Relaxed structures: TaMn3

In TaMn3, one Ta atom in 9 (next to 13 Mn and 3 Ta) was replaced by Mo or Pb. All runs used one cell of 36 atoms, in which the atoms and the lattice relaxed.

TaMn3 (P3m1), spin-polarized, not the ground state, relaxed in PBEsol (doubtful):
{"group": "P3m1", "cell": {"a": 4.695, "c": 7.732}, "sites": [["Mn", "1b", "1/3", "2/3", 0.8779], ["Mn", "1c", "2/3", "1/3", 0.4425], ["Mn", "1c", "2/3", "1/3", 0.9422], ["Mn", "3d", 0.0138, 0.5069, 0.1901], ["Mn", "3d", 0.3232, 0.1616, 0.6957], ["Ta", "1a", 0, 0, 0.3784], ["Ta", "1a", 0, 0, 0.9993], ["Ta", "1b", "1/3", "2/3", 0.5152]]}

Mo substituting for Ta (next to 13 Mn and 3 Ta) in TaMn3 (P3m1), 1 in 9, spin-polarized, not the ground state, relaxed in PBEsol (doubtful):
{"group": "P31m", "cell": {"a": 8.119, "c": 7.718}, "sites": [["Mn", "1a", 0, 0, 0.8775], ["Mn", "2b", "1/3", "2/3", 0.878], ["Mn", "3c", 0, 0.1596, 0.1903], ["Mn", "3c", 0, 0.3335, 0.9414], ["Mn", "3c", 0, 0.3347, 0.4413], ["Mn", "3c", 0, 0.5051, 0.6953], ["Mn", "6d", 0.1609, 0.8295, 0.6947], ["Mn", "6d", 0.1729, 0.5077, 0.1906], ["Mo", "1a", 0, 0, 0.5225], ["Ta", "2b", "1/3", "2/3", 0.5148], ["Ta", "3c", 0, 0.6673, 0.9993], ["Ta", "3c", 0, 0.673, 0.3795]]}

Pb substituting for Ta (next to 13 Mn and 3 Ta) in TaMn3 (P3m1), 1 in 9, spin-polarized, not the ground state, relaxed in PBEsol (doubtful):
{"group": "P31m", "cell": {"a": 8.138, "c": 7.772}, "sites": [["Mn", "1a", 0, 0, 0.8826], ["Mn", "2b", "1/3", "2/3", 0.8742], ["Mn", "3c", 0, 0.1618, 0.1861], ["Mn", "3c", 0, 0.3318, 0.9442], ["Mn", "3c", 0, 0.3351, 0.4429], ["Mn", "3c", 0, 0.5044, 0.6957], ["Mn", "6d", 0.1632, 0.8241, 0.6984], ["Mn", "6d", 0.1742, 0.5079, 0.189], ["Pb", "1a", 0, 0, 0.5176], ["Ta", "2b", "1/3", "2/3", 0.514], ["Ta", "3c", 0, 0.665, 0.0003], ["Ta", "3c", 0, 0.6657, 0.3767]]}
